Relaxed surfaces of Mn3Al2Ge (P4/mmm)

Miller indices refer to the conventional cell with roughly a = 2.8 Å, c = 10.9 Å. A slab's termination, or an adsorbate's site, needn't be the most stable one. Unless it was free, the lattice is the bulk crystal's, which may come from another functional.

A (001) slab with Ge beyond the crystal's formula (Al4Ge3Mn6), relaxed in r2SCAN:
13
Lattice="2.7892 0 0 0 2.7892 0 0 0 36.101" pbc="T T F"
Ge 1.395 1.395 7.011
Mn 0 0 8.936
Al 1.395 1.395 10.775
Mn 0 0 12.583
Al 1.395 1.395 14.376
Mn 0 0 16.215
Ge 1.395 1.395 18.051
Mn 0 0 19.886
Al 1.395 1.395 21.725
Mn 0 0 23.518
Al 1.395 1.395 25.326
Mn 0 0 27.165
Ge 1.395 1.395 29.089

A (001) slab with Al2 beyond the crystal's formula (Al10Ge4Mn12), relaxed in r2SCAN:
26
Lattice="3.9446 0 0 0 3.9446 0 0 0 36.101" pbc="T T F"
Ge 0 1.972 7.104
Al 1.972 0 7.161
Mn 0 0 8.977
Mn 1.972 1.972 8.977
Al 1.972 0 10.78
Al 0 1.972 10.793
Mn 0 0 12.585
Mn 1.972 1.972 12.585
Al 1.972 0 14.379
Al 0 1.972 14.373
Mn 0 0 16.215
Mn 1.972 1.972 16.215
Ge 1.972 0 18.05
Ge 0 1.972 18.05
Mn 0 0 19.886
Mn 1.972 1.972 19.886
Al 1.972 0 21.722
Al 0 1.972 21.727
Mn 0 0 23.516
Mn 1.972 1.972 23.516
Al 1.972 0 25.321
Al 0 1.972 25.308
Mn 0 0 27.125
Mn 1.972 1.972 27.125
Al 1.972 0 28.94
Ge 0 1.972 28.998

A (001) slab with Ge3 beyond the crystal's formula (Al4Ge5Mn6), relaxed in r2SCAN:
15
Lattice="2.7892 0 0 0 2.7892 0 0 0 39.7867" pbc="T T F"
Ge 1.395 1.395 6.62
Ge 1.395 1.395 9.136
Mn 0 0 10.87
Al 1.395 1.395 12.647
Mn 0 0 14.438
Al 1.395 1.395 16.221
Mn 0 0 18.058
Ge 1.395 1.395 19.893
Mn 0 0 21.729
Al 1.395 1.395 23.566
Mn 0 0 25.349
Al 1.395 1.395 27.139
Mn 0 0 28.917
Ge 1.395 1.395 30.651
Ge 1.395 1.395 33.168
